Relaxed structures: Im-3m Ta(100) on Fm-3m MnS(100)

5 cells of Ta(100) on 2 of MnS(100), with [012] along [01-1]; the film is strained by −1.0% and −1.4% in the plane and +1.8% along its normal. The learned potential PET-MAD placed the film on the substrate, for up to three pairs of terminations. DFT then relaxed up to 6 Å on each side of the interface, with the rest of the substrate held and the rest of the film rigid, and the same atoms of each slab alone.

The interface (Mn28S28Ta35), relaxed in r2SCAN+rVV10:
91
Lattice="0 7.261 0 -7.2921 0 0 0 0 40.96" pbc="T T F"
S -5.47 1.75 6.587
S -1.824 1.75 6.587
S -5.47 5.382 6.587
S -1.824 5.382 6.587
Mn -3.648 3.568 6.775
Mn -0.002 3.568 6.775
Mn -3.648 7.199 6.772
Mn -0.002 7.199 6.772
Mn -5.47 1.754 9.207
Mn -1.824 1.754 9.207
Mn -5.47 5.384 9.206
Mn -1.824 5.384 9.206
S -3.646 3.567 9.291
S 0 3.567 9.291
S -3.646 7.198 9.289
S 0 7.198 9.289
S -5.469 1.753 11.863
S -1.823 1.753 11.863
Mn -3.646 3.568 11.863
Mn 0 3.568 11.863
S -5.469 5.383 11.863
S -1.823 5.383 11.863
Mn -3.646 7.199 11.863
Mn 0 7.199 11.863
Mn -5.469 1.768 14.436
Mn -1.823 1.768 14.436
S -3.646 3.584 14.436
S 0 3.584 14.436
Mn -5.469 5.399 14.436
Mn -1.823 5.399 14.436
S -3.646 7.214 14.436
S 0 7.214 14.436
S -5.469 1.784 17.008
S -1.823 1.784 17.008
Mn -3.646 3.599 17.008
Mn 0 3.599 17.008
S -5.469 5.415 17.008
S -1.823 5.415 17.008
Mn -3.646 7.23 17.008
Mn 0 7.23 17.008
Mn -1.934 1.839 19.451
S -3.681 3.651 19.546
Mn -5.421 5.454 19.459
Mn -5.433 1.82 19.586
S -7.245 3.679 19.586
Mn -1.901 5.445 19.614
S -7.277 7.19 19.615
S -3.686 7.238 19.592
S -1.784 1.841 21.882
Mn -0.2 3.707 22.024
Mn -7.254 0.206 22.062
S -5.649 1.944 22.183
S -1.964 5.267 22.23
Mn -2.729 0.002 22.919
Mn -3.653 2.613 22.966
S -5.582 5.48 23.232
Ta -4.95 0.447 24.289
Ta -0.494 6.063 24.331
Ta -6.069 3.252 24.383
Ta -3.305 4.893 24.352
Ta -1.582 1.904 24.457
Ta -3.957 2.601 25.989
Ta -2.587 6.967 25.977
Ta -6.907 1.092 26.056
Ta -1.079 4.038 26.066
Ta -5.506 5.488 26.058
Ta -4.728 0.403 27.669
Ta -1.839 1.862 27.666
Ta -6.169 3.306 27.706
Ta -3.3 4.787 27.688
Ta -0.384 6.209 27.693
Ta -6.926 1.137 29.384
Ta -4.009 2.589 29.384
Ta -1.093 4.042 29.384
Ta -5.468 5.494 29.384
Ta -2.551 6.946 29.384
Ta -4.74 0.411 31.086
Ta -1.823 1.863 31.086
Ta -6.198 3.315 31.086
Ta -3.282 4.767 31.086
Ta -0.365 6.219 31.086
Ta -6.93 1.137 32.769
Ta -4.013 2.589 32.769
Ta -1.097 4.041 32.769
Ta -5.472 5.494 32.769
Ta -2.555 6.946 32.769
Ta -4.745 0.412 34.247
Ta -1.828 1.864 34.247
Ta -6.203 3.316 34.247
Ta -3.286 4.768 34.247
Ta -0.369 6.221 34.247

The strained slab of Im-3m Ta(100) alone (Ta35), relaxed in r2SCAN+rVV10:
35
Lattice="0 7.261 0 -7.2921 0 0 0 0 23.04" pbc="T T F"
Ta -4.749 0.353 6.663
Ta -1.832 1.806 6.663
Ta -6.207 3.258 6.663
Ta -3.29 4.71 6.663
Ta -0.373 6.162 6.663
Ta -6.935 1.079 8.118
Ta -4.019 2.531 8.118
Ta -1.102 3.984 8.118
Ta -5.477 5.436 8.118
Ta -2.56 6.888 8.118
Ta -4.747 0.353 9.773
Ta -1.83 1.805 9.773
Ta -6.205 3.257 9.773
Ta -3.289 4.71 9.773
Ta -0.372 6.162 9.773
Ta -6.934 1.079 11.516
Ta -4.017 2.531 11.516
Ta -1.101 3.983 11.516
Ta -5.476 5.435 11.516
Ta -2.559 6.888 11.516
Ta -4.748 0.352 13.219
Ta -1.831 1.804 13.219
Ta -6.207 3.257 13.219
Ta -3.29 4.709 13.219
Ta -0.373 6.161 13.219
Ta -6.938 1.079 14.902
Ta -4.022 2.531 14.902
Ta -1.105 3.983 14.902
Ta -5.48 5.435 14.902
Ta -2.563 6.887 14.902
Ta -4.753 0.353 16.38
Ta -1.836 1.806 16.38
Ta -6.211 3.258 16.38
Ta -3.294 4.71 16.38
Ta -0.378 6.162 16.38
